Relaxed structures from a DFT study of an O vacancy near the interface of amorphous Al2O3 on amorphous In3GaZn2O8

They can include metastable forms and reference structures, such as a clean host or a free molecule. Learned potentials proposed many of the starting structures, and made any amorphous part.

A reaction's end (Al52Ga10H2In30O157Zn20, charge +2), relaxed in r2SCAN under constraints:
271
Lattice="11 0 0 0 11 0 0 0 26.1985" pbc="T T T"
O 7.519 9.367 0.15
O 0.381 10.171 0.189
In 8.422 3.402 0.294
In 2.499 3.691 0.576
Zn 6.879 0.1 0.834
Zn 3.538 0.323 0.758
O 9.271 5.129 0.965
In 9.341 9.088 1.125
O 5.907 2.939 1.213
Ga 5.699 4.78 1.198
In 3.246 7.384 1.185
O 1.213 7.801 1.213
O 3.888 5.24 1.328
H 5.808 8.224 1.268
In 0.084 6.023 1.459
H 5.978 7.507 1.489
Zn 0.047 2.451 1.617
O 9.189 2.193 1.742
O 3.223 9.666 1.743
O 3.212 2.031 1.891
Zn 1.283 9.818 1.983
O 1.04 4.003 2.274
O 9.401 7.451 2.422
O 5.807 10.963 2.439
O 6.512 5.819 2.497
O 8.773 10.511 2.549
O 0.812 0.807 2.591
Zn 8.446 5.687 2.655
In 5.201 1.92 2.895
O 3.886 7.233 3.138
Zn 4.044 5.2 3.439
Ga 10.243 0.108 3.507
Ga 2.274 1.588 3.481
Zn 8.785 2.72 3.541
O 0.554 6.516 3.622
O 0.164 9.457 3.628
In 4.258 9.489 3.566
O 7.1 1.899 3.938
O 9.378 4.504 4.001
O 4.784 3.577 4.069
Ga 10.155 7.724 4.133
O 3.63 0.497 4.211
O 6.112 8.877 4.199
In 7.234 10.659 4.211
In 0.606 4.432 4.316
Zn 2.272 7.14 4.37
O 9.977 1.515 4.603
In 6.425 6.891 4.644
O 2.627 5.295 4.838
O 1.729 2.602 4.905
O 8.522 7.142 5.038
O 2.914 8.782 5.18
Zn 1.112 9.511 5.375
In 6.268 2.906 5.599
O 8.829 10.165 5.585
O 6.824 5.02 5.655
O 10.834 8.088 5.894
O 6.286 0.476 5.993
Zn 4.268 0.549 6.072
In 8.944 4.975 6.082
O 5.048 6.894 6.245
In 3.025 3.981 6.318
O 0.111 4.861 6.297
In 9.142 1.055 6.493
Zn 1.134 1.608 6.543
O 4.454 2.454 6.559
O 8.075 2.963 6.727
In 8.882 8.415 6.891
O 1.111 10.678 6.861
Zn 0.363 6.577 7.095
In 3.861 8.283 7.13
Zn 5.814 5.485 7.324
O 10.563 2.096 7.484
O 4.246 10.322 7.601
O 9.349 6.407 7.661
O 2.089 2.811 7.779
O 1.778 7.775 7.852
O 7.116 8.711 7.956
In 6.408 10.747 8.003
O 4.12 4.733 8.099
Ga 0.913 9.481 8.224
O 8.343 0.543 8.387
In 3.985 2.533 8.702
In 7.753 2.775 8.848
O 10.156 9.126 8.768
O 5.925 1.71 8.889
O 6.794 4.83 8.894
In 0.338 3.019 9.141
O 4.351 8.044 9.233
Zn 8.607 5.596 9.269
O 9.398 3.848 9.725
Zn 2.267 7.509 9.818
O 1.793 9.646 9.842
In 6.543 8.159 9.911
In 3.936 10.108 9.884
O 3.245 1.072 10.003
In 4.793 5.202 10.075
In 9.222 0.077 10.206
O 6.068 10.209 10.17
Ga 10.142 8.046 10.339
O 10.837 1.314 10.352
O 1.813 3.749 10.398
O 8.483 7.204 10.407
O 0.514 6.896 10.599
Zn 1.481 0.432 10.669
O 4.614 3.241 10.714
Zn 5.928 1.62 10.914
O 7.922 1.676 10.876
O 3.187 6.321 11.064
O 6 6.494 11.153
O 9.842 9.51 11.514
Ga 2.979 2.759 11.568
In 9.182 2.963 11.882
In 1.407 5.316 11.851
O 3.723 9.535 12.009
Zn 7.856 6.398 12.152
O 2.08 1.302 12.315
In 4.479 7.48 12.305
O 10.815 4.007 12.427
O 7.929 4.547 12.625
O 5.296 1.229 12.688
O 6.241 8.572 12.677
O 2.889 4.093 12.845
Zn 5.506 10.345 12.807
O 9.988 1.391 13.284
Ga 9.911 8.967 13.3
O 8.695 7.566 13.502
Ga 0.807 1.444 13.589
In 2.445 9.47 13.643
O 0.614 8.38 13.731
O 0.898 5.661 14.03
O 3.392 7.536 14.014
Ga 5.876 2.059 14.195
Al 10.933 4.228 14.154
O 5.663 3.904 14.275
Al 7.511 4.221 14.308
Zn 3.834 4.511 14.357
O 7.689 2.416 14.462
In 7.126 8.506 14.583
O 1.296 10.956 14.566
O 0.897 2.879 14.738
O 6.331 10.445 14.679
O 9.396 9.923 14.825
Al 0.741 7.093 14.952
O 9.435 4.491 15.066
In 9.132 1.079 15.208
O 7.273 5.703 15.39
O 3.053 9.397 15.732
O 5.232 1.578 15.923
O 4.037 5.774 15.908
O 10.201 7.254 15.871
Al 3.627 7.645 15.853
Al 8.966 5.972 15.983
O 5.61 7.689 15.961
O 1.91 6.897 16.232
Al 1.794 10.532 16.248
Al 6.129 0.071 16.286
O 2.982 3.53 16.282
Al 9.755 8.959 16.309
Al 5.753 5.859 16.407
Al 1.206 2.646 16.487
O 8.071 8.467 16.639
O 10.372 2.063 16.713
Al 2.369 5.203 16.692
O 7.811 0.405 16.794
O 2.031 1.143 16.882
Al 4.528 2.888 16.932
O 0.279 9.72 16.941
O 0.633 4.313 17.084
O 5.72 4.194 17.249
Al 9.773 3.593 17.415
O 5.495 9.872 17.427
Al 6.526 8.287 17.493
O 8.893 5.184 17.58
O 8.03 2.909 17.842
O 3.854 7.763 17.88
O 6.609 6.416 17.999
Al 7.253 4.479 18.136
Al 7.918 1.25 18.332
Al 4.074 9.416 18.348
O 2.583 10.272 18.251
O 4.183 2.05 18.433
O 2.55 5.312 18.449
Al 2.533 1.146 18.686
Al 0.827 9.61 18.668
O 1.416 2.568 18.838
Al 2.711 6.967 18.956
Al 1.125 4.372 19.085
O 6.463 0.67 19.188
O 10.175 3.5 19.233
O 1.324 7.998 19.189
O 6.809 8.575 19.26
O 10.143 9.082 19.28
O 9.312 0.897 19.374
O 0.753 0.184 19.586
Al 10.874 1.856 19.55
O 0.064 5.735 19.567
Al 7.212 6.852 19.698
Al 5.036 1.604 19.934
O 7.479 4.744 19.918
Al 10.665 7.445 19.941
Al 9.424 5.047 19.996
O 8.919 6.819 20.053
O 4.536 9.396 20.174
Al 6.379 10.063 20.241
Al 9.491 10.364 20.253
O 3.332 0.922 20.395
O 3.451 6.806 20.554
O 1.945 4.29 20.895
O 5.946 6.44 20.915
O 5.805 2.915 20.991
O 7.963 10.22 21.049
O 0.439 1.897 21.293
Al 6.138 4.705 21.338
Al 4.826 7.814 21.301
Al 0.951 0.17 21.45
O 5.553 0.404 21.392
Al 3.789 10.551 21.461
O 2.115 9.804 21.599
O 9.734 4.708 21.736
Al 2.971 5.522 21.66
O 0.132 7.446 21.668
O 10.406 10.394 21.748
Al 1.417 3.083 22.064
O 6.158 8.78 22.056
Al 6.431 1.733 22.233
O 4.408 4.728 22.421
Al 1.7 8.131 22.427
Al 0.156 5.747 22.522
Al 7.598 9.532 22.613
O 8.109 2.191 22.671
O 3.673 8.107 22.698
O 1.901 6.306 22.798
Al 8.709 3.9 22.911
O 7.121 4.81 22.915
O 2.802 2.385 22.97
O 0.703 4.051 23.286
O 3.942 10.889 23.29
O 0.988 0.405 23.447
Al 4.142 3.367 23.54
O 9.007 8.875 23.467
Al 10.488 10.016 23.45
O 7.061 0.001 23.596
O 5.554 2.274 23.698
Al 2.618 0.855 23.868
O 0.754 8.796 23.898
O 10.228 5.936 24.024
Al 8.355 1.223 24.2
Al 5.389 10.867 24.312
Al 6.619 5.659 24.411
Al 9.403 7.389 24.425
Al 4.119 7.973 24.355
O 9.302 3.522 24.54
O 9.803 0.315 24.564
O 7.727 6.985 24.831
Al 10.986 4.198 24.875
O 5.307 6.764 24.943
O 5.327 9.199 24.851
O 4.043 3.392 25.31
Al 0.478 0.746 25.361
O 2.779 8.061 25.455
Al 6.583 8.162 25.494
O 2.315 0.794 25.557
O 7.446 1.714 25.64
Al 5.677 2.487 25.628
O 6.583 4.45 25.684
Al 0.959 8.503 25.684
O 0.37 2.5 25.835
O 5.151 0.719 25.85
O 10.231 7.882 25.868
O 1.09 5.074 25.986

A reaction's end (Al52Ga10H2In30O157Zn20, charge +2), relaxed in r2SCAN:
271
Lattice="11 0 0 0 11 0 0 0 26.1985" pbc="T T T"
O 0.319 10.051 0.231
In 8.315 3.483 0.291
O 7.686 9.638 0.281
Zn 3.566 0.288 0.748
In 2.549 3.693 0.712
H 5.521 7.636 0.719
O 9.307 5.044 1.085
In 3.442 7.474 1.139
In 9.48 9.055 1.13
Zn 7.576 0.45 1.228
O 5.933 3.015 1.172
Ga 5.737 4.884 1.218
O 1.321 7.718 1.153
O 3.91 5.262 1.358
In 0.118 5.993 1.427
O 9.021 2.058 1.652
Zn 10.961 2.267 1.68
O 3.263 9.662 1.777
O 3.255 1.977 1.911
Zn 1.324 9.768 2.001
O 1.001 3.836 2.283
O 6.002 0.034 2.425
O 9.478 7.418 2.406
O 6.542 5.75 2.646
O 8.887 10.482 2.617
O 0.828 0.711 2.673
Zn 8.477 5.676 2.724
In 5.269 1.933 2.862
O 3.954 7.243 3.153
Ga 2.317 1.52 3.498
Zn 8.852 2.694 3.511
Zn 4.138 5.215 3.465
O 0.61 6.442 3.593
In 4.313 9.453 3.588
O 0.249 9.351 3.655
Ga 10.276 10.968 3.749
O 7.161 1.933 3.959
O 9.432 4.459 4.025
O 4.805 3.547 4.085
Ga 10.231 7.655 4.129
O 3.704 0.452 4.223
In 7.265 10.665 4.23
In 0.657 4.369 4.317
Zn 2.325 7.099 4.326
O 6.157 8.894 4.269
O 10.048 1.549 4.613
In 6.463 6.881 4.632
O 2.675 5.258 4.826
O 1.802 2.553 4.925
O 8.577 7.132 5.019
O 2.968 8.726 5.196
Zn 1.191 9.437 5.418
O 9.002 10.201 5.49
In 6.317 2.931 5.597
O 6.887 5.021 5.677
O 10.889 8.03 5.904
O 6.408 0.479 6.032
Zn 4.365 0.53 6.069
In 9.003 4.947 6.098
O 5.098 6.866 6.243
In 3.085 3.939 6.3
O 0.167 4.831 6.299
In 9.164 1.092 6.5
Zn 1.188 1.578 6.565
O 4.526 2.425 6.576
O 8.11 2.973 6.764
In 8.958 8.395 6.869
O 1.152 10.647 6.866
Zn 0.427 6.534 7.115
In 3.912 8.253 7.128
Zn 5.867 5.474 7.335
O 10.614 2.089 7.49
O 4.32 10.295 7.591
O 9.402 6.384 7.667
O 2.141 2.797 7.789
O 1.823 7.754 7.867
O 7.196 8.706 7.921
In 6.467 10.736 8.033
O 4.167 4.713 8.094
Ga 0.955 9.462 8.239
O 8.4 0.539 8.398
In 4.031 2.518 8.709
O 10.198 9.103 8.763
O 5.97 1.696 8.924
In 7.784 2.778 8.876
O 6.832 4.831 8.918
In 0.378 3.01 9.148
O 4.418 8.009 9.22
Zn 8.657 5.584 9.276
O 9.438 3.838 9.751
Zn 2.282 7.499 9.831
In 6.588 8.119 9.869
O 1.844 9.622 9.851
In 3.991 10.079 9.875
O 3.302 1.038 9.989
In 4.805 5.212 10.07
In 9.259 0.089 10.232
O 6.127 10.162 10.165
Ga 10.163 8.043 10.342
O 10.896 1.294 10.35
O 1.823 3.764 10.417
O 8.511 7.191 10.412
O 0.53 6.891 10.618
Zn 1.545 0.425 10.665
O 4.627 3.248 10.72
Zn 5.951 1.644 10.935
O 7.953 1.684 10.899
O 3.206 6.327 11.07
O 6.025 6.489 11.161
O 9.86 9.505 11.518
Ga 2.996 2.79 11.584
In 9.202 2.977 11.915
In 1.414 5.33 11.879
O 3.758 9.531 12.004
Zn 7.867 6.413 12.168
O 2.118 1.319 12.311
In 4.509 7.475 12.315
O 10.822 4.028 12.477
O 5.317 1.224 12.69
O 7.97 4.568 12.674
O 6.264 8.565 12.702
Zn 5.53 10.34 12.801
O 2.91 4.122 12.853
O 10.015 1.389 13.282
Ga 9.933 8.966 13.306
O 8.72 7.564 13.519
Ga 0.836 1.451 13.583
In 2.47 9.473 13.636
O 0.635 8.384 13.732
O 3.403 7.546 14.012
O 0.917 5.67 14.064
Ga 5.898 2.038 14.204
Al 10.962 4.232 14.207
O 5.666 3.887 14.274
Al 7.484 4.216 14.327
Zn 3.835 4.488 14.39
O 7.712 2.419 14.46
In 7.158 8.537 14.591
O 1.319 10.957 14.551
O 0.94 2.875 14.736
O 6.351 10.477 14.677
O 9.4 9.925 14.825
Al 0.757 7.113 14.968
In 9.16 1.081 15.211
O 9.495 4.46 15.202
O 7.293 5.694 15.405
O 3.08 9.412 15.728
O 5.254 1.592 15.936
O 4.049 5.795 15.906
O 10.218 7.277 15.884
Al 3.642 7.659 15.851
Al 8.976 6.007 16.01
O 5.625 7.705 15.952
O 1.927 6.925 16.246
Al 1.821 10.548 16.24
Al 6.146 0.086 16.292
O 3.014 3.551 16.267
Al 9.766 8.98 16.325
Al 5.759 5.882 16.41
Al 1.24 2.65 16.494
O 8.082 8.467 16.642
O 10.408 2.059 16.699
Al 2.377 5.218 16.684
O 7.832 0.406 16.794
O 2.089 1.158 16.857
Al 4.546 2.905 16.937
O 0.295 9.749 16.924
O 0.662 4.337 17.028
O 5.729 4.217 17.243
Al 9.789 3.637 17.296
O 5.497 9.888 17.416
Al 6.524 8.31 17.485
O 8.909 5.232 17.613
O 8.048 2.936 17.76
O 3.861 7.775 17.882
O 6.611 6.44 17.995
Al 7.273 4.495 18.105
O 2.582 10.296 18.24
Al 7.918 1.291 18.312
Al 4.068 9.435 18.329
O 4.194 2.092 18.443
O 2.547 5.318 18.442
Al 2.552 1.172 18.679
Al 0.826 9.649 18.657
O 1.425 2.586 18.788
Al 2.691 6.979 18.939
O 10.206 3.531 19.139
Al 1.101 4.386 19.057
O 6.459 0.72 19.171
O 1.325 8.041 19.183
O 10.122 9.118 19.231
O 6.793 8.608 19.251
O 9.299 0.932 19.362
Al 10.867 1.885 19.505
O 0.069 5.789 19.491
O 0.741 0.22 19.562
Al 7.207 6.901 19.681
O 7.516 4.729 19.881
Al 9.445 5.064 19.902
Al 10.645 7.482 19.897
Al 5.038 1.649 19.954
O 8.909 6.836 20.023
O 4.514 9.427 20.145
Al 6.356 10.104 20.238
Al 9.457 10.386 20.228
O 3.33 0.957 20.389
O 3.421 6.784 20.544
O 1.861 4.294 20.898
O 5.939 6.432 20.892
O 5.787 2.983 21.024
O 7.939 10.238 21.041
O 0.4 1.927 21.267
Al 6.3 4.715 21.274
Al 4.794 7.822 21.253
Al 0.904 0.21 21.434
O 5.55 0.466 21.382
Al 3.767 10.569 21.443
O 9.794 4.665 21.617
O 0.072 7.515 21.625
O 2.071 9.864 21.57
Al 2.847 5.541 21.659
O 10.37 10.408 21.721
O 6.109 8.816 22.009
Al 1.331 3.111 22.093
Al 6.439 1.789 22.282
Al 1.64 8.185 22.381
Al 0.012 5.822 22.504
O 4.189 4.763 22.562
O 3.59 8.186 22.596
Al 7.534 9.579 22.616
O 8.102 2.329 22.714
O 1.774 6.349 22.792
O 7.152 4.901 22.908
O 2.699 2.363 23.03
Al 8.825 4.119 23.002
O 0.604 4.076 23.339
O 3.947 10.864 23.276
O 0.935 0.401 23.436
Al 10.429 10.012 23.418
O 8.938 8.915 23.471
O 7.035 0.082 23.566
Al 4.044 3.339 23.6
H 4.524 5.797 23.567
O 5.509 2.343 23.709
O 9.695 5.947 23.73
Al 2.586 0.781 23.87
O 0.723 8.816 23.883
Al 8.378 1.331 24.202
O 4.994 6.453 24.21
Al 4.119 8.037 24.224
Al 5.395 10.832 24.322
Al 6.642 5.79 24.372
Al 9.202 7.432 24.443
O 9.768 0.3 24.572
O 9.352 3.447 24.611
O 5.409 9.118 24.8
Al 0.088 3.82 24.985
O 7.495 7.214 24.98
Al 0.459 0.592 25.363
O 3.994 3.355 25.373
O 2.828 8.076 25.382
O 2.274 0.57 25.548
O 7.403 1.787 25.616
Al 5.607 2.397 25.639
Al 0.988 8.41 25.64
O 6.621 4.712 25.742
O 5.06 0.703 25.792
O 10.253 7.731 25.81
O 0.381 2.296 25.914
Al 6.595 8.451 25.914
O 1.049 4.922 25.989

A reaction's end (Al52Ga10H2In30O157Zn20, charge +2), relaxed in r2SCAN:
271
Lattice="11 0 0 0 11 0 0 0 26.1985" pbc="T T T"
O 7.578 9.433 0.233
O 0.401 10.155 0.196
In 8.416 3.433 0.27
In 2.501 3.691 0.565
Zn 3.565 0.355 0.749
H 5.572 7.603 0.803
Zn 6.941 0.165 0.853
Ga 5.595 4.728 0.931
O 9.326 5.133 0.991
O 5.934 2.922 1.141
In 3.442 7.487 1.111
In 9.42 9.141 1.145
O 1.333 7.798 1.195
O 3.88 5.249 1.315
In 0.155 6.055 1.419
Zn 0.05 2.444 1.598
O 9.182 2.224 1.727
O 3.279 9.711 1.749
O 3.264 2.057 1.895
H 6.357 6.669 2.042
Zn 1.34 9.805 1.969
O 1.051 3.997 2.261
O 6.573 5.746 2.265
O 5.872 0.004 2.466
O 9.416 7.497 2.464
O 0.857 0.824 2.59
O 8.852 10.543 2.599
Zn 8.56 5.705 2.69
In 5.26 1.969 2.878
O 3.981 7.27 3.116
Zn 4.142 5.263 3.423
Ga 10.324 0.124 3.546
Ga 2.32 1.606 3.474
Zn 8.852 2.737 3.536
O 0.608 6.539 3.605
O 0.247 9.472 3.641
In 4.33 9.523 3.555
O 7.156 1.946 3.95
O 4.93 3.659 4.018
O 9.406 4.528 4.045
Ga 10.238 7.764 4.144
O 3.679 0.526 4.218
O 6.181 8.931 4.238
In 7.307 10.722 4.216
In 0.673 4.463 4.292
Zn 2.351 7.161 4.313
O 10.038 1.546 4.62
O 2.704 5.316 4.822
O 1.781 2.629 4.898
In 6.549 7.121 5.075
O 8.633 7.185 5.111
O 2.986 8.795 5.175
Zn 1.202 9.538 5.39
In 6.314 2.989 5.581
O 8.897 10.196 5.608
O 6.884 5.119 5.748
O 10.929 8.113 5.906
O 6.345 0.515 6.003
Zn 4.333 0.616 6.068
In 9.032 4.973 6.135
O 0.216 4.886 6.289
In 3.012 4.033 6.356
O 5.01 6.898 6.407
In 9.174 1.092 6.505
Zn 1.152 1.638 6.521
O 4.501 2.534 6.542
O 8.1 3.001 6.737
In 9.019 8.469 6.947
O 1.133 10.709 6.875
Zn 0.44 6.595 7.106
In 3.835 8.357 7.174
Zn 5.81 5.439 7.414
O 10.588 2.183 7.451
O 4.28 10.386 7.607
O 9.44 6.411 7.697
O 2.127 2.795 7.786
O 1.807 7.814 7.884
O 7.144 8.684 7.866
In 6.454 10.755 7.991
O 4.116 4.731 8.165
Ga 0.949 9.525 8.25
O 8.386 0.556 8.399
In 4.019 2.536 8.705
O 10.195 9.142 8.782
O 5.951 1.711 8.9
In 7.774 2.783 8.863
O 6.83 4.82 8.953
In 0.369 3.011 9.156
Zn 8.657 5.593 9.291
O 4.367 8.1 9.263
O 9.429 3.842 9.737
In 6.561 8.143 9.845
Zn 2.292 7.551 9.859
O 1.839 9.663 9.86
In 3.995 10.15 9.92
O 3.272 1.095 10.033
In 4.797 5.195 10.143
O 6.148 10.194 10.133
In 9.219 0.092 10.249
O 10.869 1.285 10.313
O 1.843 3.752 10.403
O 8.5 7.223 10.391
Ga 10.164 8.055 10.356
O 0.538 6.91 10.612
Zn 1.505 0.425 10.696
O 4.64 3.235 10.737
Zn 5.952 1.656 10.938
O 7.936 1.694 10.891
O 3.206 6.343 11.088
O 6.014 6.529 11.146
O 9.862 9.52 11.523
Ga 2.995 2.747 11.578
In 9.18 2.99 11.904
In 1.431 5.322 11.858
O 3.748 9.566 12.028
Zn 7.855 6.435 12.149
O 2.086 1.301 12.334
In 4.503 7.513 12.32
O 10.834 4.013 12.417
O 7.914 4.571 12.595
O 5.308 1.236 12.696
O 6.259 8.587 12.702
O 2.912 4.095 12.841
Zn 5.525 10.358 12.855
O 9.987 1.39 13.272
Ga 9.923 8.977 13.312
O 8.71 7.577 13.498
Ga 0.803 1.443 13.6
O 0.625 8.387 13.728
In 2.453 9.487 13.657
O 0.917 5.669 14.026
O 3.397 7.554 14.017
Al 10.944 4.24 14.145
Ga 5.886 2.078 14.201
O 5.673 3.921 14.258
Al 7.52 4.246 14.288
O 7.702 2.436 14.44
Zn 3.838 4.512 14.368
In 7.142 8.508 14.601
O 1.288 10.96 14.581
O 0.899 2.888 14.73
O 6.358 10.46 14.691
O 9.402 9.931 14.832
Al 0.746 7.101 14.95
O 9.425 4.521 15.002
In 9.123 1.085 15.208
O 7.272 5.727 15.368
O 3.051 9.407 15.738
O 5.24 1.588 15.921
O 4.038 5.781 15.907
O 10.202 7.263 15.863
Al 3.63 7.652 15.86
Al 8.97 5.973 15.961
O 5.61 7.697 15.959
O 1.909 6.9 16.232
Al 6.135 0.08 16.297
O 2.986 3.535 16.273
Al 9.757 8.966 16.321
Al 1.792 10.539 16.27
Al 5.758 5.866 16.399
Al 1.2 2.65 16.482
O 8.072 8.477 16.643
O 10.366 2.071 16.697
Al 2.365 5.203 16.688
O 7.817 0.412 16.801
O 2.032 1.156 16.885
Al 4.528 2.891 16.935
O 0.272 9.731 16.956
O 0.628 4.31 17.075
O 5.727 4.194 17.23
Al 9.77 3.58 17.439
O 5.488 9.874 17.416
O 8.889 5.167 17.541
Al 6.523 8.292 17.495
O 8.029 2.898 17.857
O 3.844 7.772 17.866
O 6.614 6.416 17.984
Al 7.257 4.474 18.123
O 2.568 10.282 18.245
Al 4.065 9.427 18.339
Al 7.913 1.239 18.353
O 4.189 2.047 18.432
O 2.541 5.31 18.442
Al 2.534 1.155 18.696
Al 0.817 9.623 18.688
O 1.409 2.567 18.849
Al 2.696 6.971 18.935
Al 1.117 4.373 19.092
O 6.463 0.636 19.193
O 10.174 3.5 19.243
O 1.316 8.005 19.184
O 6.806 8.568 19.256
O 10.136 9.089 19.293
O 9.308 0.9 19.396
O 0.05 5.742 19.542
O 0.741 0.189 19.615
Al 10.873 1.857 19.578
Al 7.211 6.843 19.691
Al 5.045 1.579 19.931
O 7.487 4.751 19.898
Al 10.66 7.447 19.941
Al 9.424 5.05 20.014
O 8.916 6.821 20.062
O 4.515 9.394 20.149
Al 6.376 10.028 20.281
Al 9.487 10.365 20.277
O 3.341 0.916 20.394
O 3.439 6.792 20.523
O 1.909 4.293 20.887
O 5.933 6.429 20.888
O 5.846 2.889 20.954
O 7.968 10.203 21.079
O 0.427 1.907 21.32
Al 6.123 4.688 21.308
Al 4.808 7.803 21.253
O 5.549 0.39 21.401
Al 0.93 0.182 21.495
Al 3.777 10.529 21.463
Al 2.96 5.514 21.631
O 2.09 9.823 21.591
O 9.749 4.697 21.742
O 0.136 7.447 21.664
O 10.392 10.387 21.782
O 6.145 8.787 21.978
Al 1.417 3.093 22.079
Al 6.426 1.727 22.225
O 4.394 4.668 22.309
Al 1.706 8.145 22.41
Al 0.146 5.77 22.551
O 3.651 8.168 22.62
Al 7.582 9.476 22.628
O 8.114 2.147 22.683
O 1.915 6.315 22.792
Al 8.712 3.87 22.899
O 7.147 4.797 22.853
O 2.81 2.405 22.989
O 0.71 4.074 23.296
O 3.952 10.868 23.3
O 1.01 0.424 23.462
Al 4.155 3.404 23.536
O 8.981 8.808 23.496
Al 10.453 9.942 23.463
O 7.052 10.936 23.62
O 5.571 2.316 23.676
Al 2.65 0.867 23.877
O 0.763 8.792 23.897
O 10.179 5.946 24.036
Al 8.348 1.154 24.192
Al 4.122 7.832 24.25
Al 6.58 5.661 24.312
Al 5.389 10.703 24.314
O 9.309 3.518 24.534
O 5.059 6.414 24.55
Al 9.313 7.349 24.521
O 9.807 0.262 24.567
O 5.382 9.019 24.787
Al 10.985 4.168 24.878
O 7.605 6.997 24.943
Al 0.493 0.727 25.331
O 4.073 3.374 25.325
O 2.819 8.076 25.391
O 2.329 0.805 25.566
O 7.472 1.684 25.635
Al 5.701 2.404 25.559
O 6.63 4.428 25.585
Al 1.009 8.478 25.668
O 5.177 0.641 25.808
O 0.368 2.48 25.823
Al 6.562 8.188 25.777
O 10.255 7.855 25.905
O 1.098 5.057 25.963
